Relaxed crystal structures

BaSr2O (Fd-3m), relaxed in r2SCAN:
{"group": "Fd-3m", "origin": 2, "cell": {"a": 11.155}, "sites": [["Ba", "8a", 0.125, 0.125, 0.125], ["Sr", "16d", 0.5, 0.5, 0.5], ["O", "8b", 0.375, 0.375, 0.375]]}

UTi3Tc4 (Pmmm), relaxed in r2SCAN:
{"group": "Pmmm", "cell": {"a": 3.173, "b": 4.529, "c": 8.747}, "sites": [["U", "1a", 0, 0, 0], ["Ti", "1c", 0, 0, 0.5], ["Ti", "2r", 0, 0.5, 0.2672], ["Tc", "1f", 0.5, 0.5, 0], ["Tc", "1h", 0.5, 0.5, 0.5], ["Tc", "2s", 0.5, 0, 0.2488]]}

Ag3TiSe4 (P-43m), relaxed in r2SCAN:
{"group": "P-43m", "cell": {"a": 6.215}, "sites": [["Ag", "3c", 0, 0.5, 0.5], ["Ti", "1b", 0.5, 0.5, 0.5], ["Se", "4e", 0.2741, 0.2741, 0.2741]]}

Hg2Ir2O7 (Fd-3m), relaxed in r2SCAN:
{"group": "Fd-3m", "origin": 2, "cell": {"a": 10.21}, "sites": [["Hg", "16c", 0, 0, 0], ["Ir", "16d", 0.5, 0.5, 0.5], ["O", "8a", 0.125, 0.125, 0.125], ["O", "48f", 0.4289, 0.125, 0.125]]}

LiPu4Ir3 (I4/mcm), relaxed in r2SCAN:
{"group": "I4/mcm", "cell": {"a": 10.703, "c": 5.72}, "sites": [["Li", "4b", 0, 0.5, 0.25], ["Pu", "16k", 0.0824, 0.2277, 0], ["Ir", "4a", 0, 0, 0.25], ["Ir", "8h", 0.1579, 0.6579, 0]]}

LiPu4Ir3 (Im-3m), relaxed in r2SCAN:
{"group": "Im-3m", "cell": {"a": 6.916}, "sites": [["Li", "2a", 0, 0, 0], ["Ir", "6b", 0, 0.5, 0.5], ["Pu", "8c", 0.25, 0.25, 0.25]]}

V5ZnGa4 (P4/mmm), relaxed in r2SCAN:
{"group": "P4/mmm", "cell": {"a": 2.697, "c": 19.583}, "sites": [["V", "1a", 0, 0, 0], ["V", "2g", 0, 0, 0.1995], ["V", "2g", 0, 0, 0.3986], ["Zn", "1d", 0.5, 0.5, 0.5], ["Ga", "2h", 0.5, 0.5, 0.0993], ["Ga", "2h", 0.5, 0.5, 0.299]]}

Cu5ZnGa4 (P4/mmm), relaxed in r2SCAN:
{"group": "P4/mmm", "cell": {"a": 2.685, "c": 18.272}, "sites": [["Cu", "1a", 0, 0, 0], ["Cu", "2g", 0, 0, 0.2041], ["Cu", "2g", 0, 0, 0.403], ["Zn", "1d", 0.5, 0.5, 0.5], ["Ga", "2h", 0.5, 0.5, 0.1017], ["Ga", "2h", 0.5, 0.5, 0.3041]]}

Mn5ZnGa4 (P-1), relaxed in r2SCAN:
{"group": "P-1", "cell": {"a": 4.569, "b": 5.358, "c": 6.25, "alpha": 76.51, "beta": 74.12, "gamma": 77.61}, "sites": [["Mn", "1a", 0, 0, 0], ["Mn", "2i", 0.2016, 0.802, 0.5982], ["Mn", "2i", 0.3996, 0.6011, 0.2015], ["Zn", "1c", 0, 0.5, 0], ["Ga", "2i", 0.1983, 0.3014, 0.6038], ["Ga", "2i", 0.3974, 0.106, 0.1981]]}
